Relaxed crystal structures

Pd4CuAl (C2/m), relaxed in r2SCAN:
{"group": "C2/m", "cell": {"a": 10.619, "b": 2.88, "c": 5.714, "beta": 105.67}, "sites": [["Pd", "4i", 0.3464, 0, 0.1765], ["Pd", "4i", 0.3464, 0, 0.67], ["Cu", "2a", 0, 0, 0], ["Al", "2c", 0, 0, 0.5]]}

Pd4CuGa (C2/m), relaxed in r2SCAN:
{"group": "C2/m", "cell": {"a": 10.574, "b": 2.899, "c": 5.743, "beta": 105.75}, "sites": [["Pd", "4i", 0.3449, 0, 0.1748], ["Pd", "4i", 0.3464, 0, 0.6706], ["Cu", "2a", 0, 0, 0], ["Ga", "2c", 0, 0, 0.5]]}

Pd4CuIn (C2/m), relaxed in r2SCAN:
{"group": "C2/m", "cell": {"a": 10.599, "b": 3.032, "c": 5.889, "beta": 106.05}, "sites": [["Pd", "4i", 0.3424, 0, 0.16], ["Pd", "4i", 0.3379, 0, 0.6785], ["Cu", "2a", 0, 0, 0], ["In", "2c", 0, 0, 0.5]]}

Pd4AgAl (C2/m), relaxed in r2SCAN:
{"group": "C2/m", "cell": {"a": 9.678, "b": 2.896, "c": 6.943, "beta": 111.59}, "sites": [["Pd", "4i", 0.3295, 0, 0.1913], ["Pd", "4i", 0.3536, 0, 0.6484], ["Ag", "2a", 0, 0, 0], ["Al", "2c", 0, 0, 0.5]]}

Pd4AgGa (C2/m), relaxed in r2SCAN:
{"group": "C2/m", "cell": {"a": 9.713, "b": 2.922, "c": 6.876, "beta": 111.13}, "sites": [["Pd", "4i", 0.328, 0, 0.189], ["Pd", "4i", 0.3533, 0, 0.649], ["Ag", "2a", 0, 0, 0], ["Ga", "2c", 0, 0, 0.5]]}
